Relaxed structures: I41/a HfGeO4(001) on I-42m Ag2BaGeS4(001)

2 cells of HfGeO4(001) on 1 of Ag2BaGeS4(001), with [1-10] along [010]; the film is strained by −0.6% and −0.6% in the plane and +0.5% along its normal. The learned potential PET-MAD placed the film on the substrate, for up to three pairs of terminations. DFT then relaxed up to 6 Å on each side of the interface, with the rest of the substrate held and the rest of the film rigid, and the same atoms of each slab alone.

The interface (12 Ag, 6 Ba, 20 Ge, 14 Hf, 56 O and 24 S atoms), relaxed in r2SCAN+rVV10:
132
Lattice="6.8125 0 0 0 6.8125 0 0 0 56" pbc="T T F"
S 1.258 1.415 7.285
S 5.536 5.429 7.272
Ag 6.803 3.42 7.368
Ge 6.805 0.008 8.45
Ba 3.406 3.408 8.711
S 5.498 1.253 9.782
S 1.311 5.57 9.766
Ag 0 3.415 10.472
Ag 3.403 0 10.581
S 2.094 2.119 11.354
S 4.715 4.698 11.355
Ba 0 0 12.585
Ge 3.406 3.406 12.585
S 4.7 2.113 13.836
S 2.113 4.7 13.836
Ag 3.406 0 14.585
Ag 0 3.406 14.585
S 1.293 1.293 15.334
S 5.519 5.519 15.334
Ge 0 0 16.585
Ba 3.406 3.406 16.585
S 5.519 1.293 17.836
S 1.293 5.519 17.836
Ag 3.406 0 18.586
Ag 0 3.406 18.586
S 2.113 2.113 19.335
S 4.7 4.7 19.335
Ba 0 0 20.586
Ge 3.406 3.406 20.586
S 4.7 2.113 21.837
S 2.113 4.7 21.837
Ag 3.406 0 22.586
Ag 0 3.406 22.586
S 1.293 1.293 23.336
S 5.519 5.519 23.336
Ge 0 0 24.587
Ba 3.406 3.406 24.587
S 5.604 1.394 25.817
S 1.298 5.554 25.867
Ag 3.444 0.082 26.508
Ag 0.153 3.405 26.69
S 4.671 4.806 27.095
S 2.312 2.008 27.633
Ge 3.61 3.58 28.623
Ba 6.634 0.036 28.658
Ag 3.065 0.212 29.427
S 1.886 4.686 29.482
S 5.445 2.833 29.572
O 0.327 1.608 31.187
O 3.347 1.935 31.165
O 3.894 5.35 31.206
O 0.075 5.675 31.193
Ge 1.827 1.877 32.035
Hf 5.27 2.007 32.078
Hf 1.968 5.313 32.079
Ge 5.403 5.419 32.074
O 1.625 3.449 32.84
O 2.172 0.386 32.944
O 5.62 3.853 32.883
O 5.066 0.117 32.951
O 6.736 1.782 33.849
O 3.916 2.162 33.835
O 3.312 5.151 33.844
O 0.507 5.528 33.846
Ge 0.215 0.249 34.68
Hf 3.62 0.251 34.694
Hf 0.212 3.653 34.709
Ge 3.62 3.655 34.718
O 1.715 0.563 35.567
O 2.108 3.333 35.56
O 5.13 3.975 35.566
O 5.526 6.746 35.566
O 3.822 1.634 36.46
O 0.016 2.283 36.477
O 0.413 5.027 36.475
O 3.42 5.679 36.463
Hf 1.918 1.953 37.335
Ge 5.324 1.953 37.334
Ge 1.917 5.359 37.334
Hf 5.324 5.359 37.335
O 1.574 0.038 38.207
O 5.66 0.461 38.207
O 4.98 3.444 38.207
O 2.254 3.867 38.207
O 3.28 1.741 39.088
O 0.548 2.164 39.086
O 6.686 5.147 39.088
O 3.955 5.57 39.086
Hf 0.215 0.249 39.961
Ge 3.62 0.249 39.962
Ge 0.214 3.655 39.962
Hf 3.621 3.656 39.961
O 5.113 0.588 40.834
O 5.534 3.318 40.834
O 1.707 3.994 40.834
O 2.128 6.724 40.834
O 0.425 1.616 41.713
O 3.41 2.291 41.715
O 3.832 5.022 41.713
O 0.004 5.697 41.715
Ge 1.917 1.953 42.587
Hf 5.324 1.953 42.588
Hf 1.918 5.359 42.588
Ge 5.324 5.359 42.587
O 4.98 0.038 43.46
O 2.254 0.461 43.461
O 1.574 3.444 43.46
O 5.66 3.867 43.461
O 6.691 1.756 44.368
O 3.952 2.149 44.367
O 3.284 5.162 44.368
O 0.545 5.556 44.367
Ge 0.212 0.248 45.23
Hf 3.619 0.249 45.229
Hf 0.213 3.655 45.229
Ge 3.618 3.655 45.23
O 1.734 0.587 46.05
O 5.14 3.993 46.05
O 2.096 3.32 46.051
O 5.502 6.726 46.051
O 3.833 1.701 47.069
O 0 2.207 47.068
O 0.427 5.107 47.069
O 3.406 5.613 47.068
Hf 1.915 1.952 47.772
Hf 5.322 5.359 47.772
Ge 5.323 1.953 48.029
Ge 1.917 5.359 48.029
O 1.782 0.158 48.757
O 5.457 0.342 48.757
O 5.188 3.564 48.757
O 2.051 3.748 48.757

The strained slab of I41/a HfGeO4(001) alone (14 Ge, 14 Hf and 56 O atoms), relaxed in r2SCAN+rVV10:
84
Lattice="6.8125 0 0 0 6.8125 0 0 0 30.72" pbc="T T F"
O 0.321 1.824 6.564
O 3.539 2.094 6.564
O 3.728 5.231 6.564
O 0.133 5.501 6.564
Ge 1.93 1.96 7.291
Ge 5.337 5.366 7.291
Hf 5.337 1.96 7.54
Hf 1.93 5.366 7.54
O 5.087 0.042 8.253
O 2.179 0.471 8.253
O 1.681 3.449 8.254
O 5.585 3.877 8.254
O 6.7 1.78 9.269
O 3.973 2.139 9.269
O 3.294 5.186 9.269
O 0.567 5.545 9.269
Ge 0.227 0.256 10.089
Hf 3.634 0.256 10.093
Hf 0.228 3.663 10.093
Ge 3.634 3.663 10.089
O 1.735 0.581 10.951
O 2.126 3.337 10.951
O 5.141 3.987 10.951
O 5.533 6.744 10.951
O 3.833 1.63 11.869
O 0.028 2.289 11.87
O 0.426 5.036 11.869
O 3.434 5.695 11.87
Hf 1.931 1.959 12.73
Ge 5.337 1.96 12.729
Ge 1.931 5.366 12.729
Hf 5.338 5.365 12.73
O 1.587 0.044 13.602
O 5.673 0.467 13.603
O 4.993 3.451 13.602
O 2.267 3.874 13.603
O 3.293 1.747 14.483
O 0.561 2.17 14.482
O 6.699 5.154 14.483
O 3.968 5.577 14.482
Hf 0.228 0.256 15.356
Ge 3.634 0.256 15.358
Ge 0.227 3.662 15.358
Hf 3.634 3.662 15.356
O 5.126 0.594 16.229
O 5.547 3.324 16.23
O 1.72 4 16.229
O 2.141 6.73 16.23
O 0.438 1.622 17.109
O 3.423 2.297 17.111
O 3.845 5.028 17.109
O 0.017 5.703 17.111
Ge 1.931 1.96 17.983
Hf 5.338 1.959 17.983
Hf 1.931 5.365 17.983
Ge 5.337 5.366 17.983
O 4.993 0.044 18.855
O 2.267 0.467 18.856
O 1.587 3.451 18.855
O 5.673 3.874 18.856
O 6.704 1.762 19.763
O 3.965 2.156 19.763
O 3.297 5.168 19.763
O 0.558 5.562 19.763
Ge 0.225 0.255 20.626
Hf 3.632 0.255 20.624
Hf 0.226 3.662 20.624
Ge 3.631 3.661 20.626
O 1.747 0.593 21.445
O 2.109 3.326 21.446
O 5.153 3.999 21.445
O 5.516 6.733 21.446
O 3.846 1.707 22.464
O 0.013 2.213 22.464
O 0.44 5.114 22.464
O 3.419 5.62 22.464
Hf 1.928 1.959 23.168
Hf 5.335 5.365 23.168
Ge 5.336 1.959 23.424
Ge 1.93 5.366 23.424
O 1.795 0.164 24.152
O 5.47 0.348 24.152
O 5.201 3.571 24.152
O 2.064 3.755 24.152
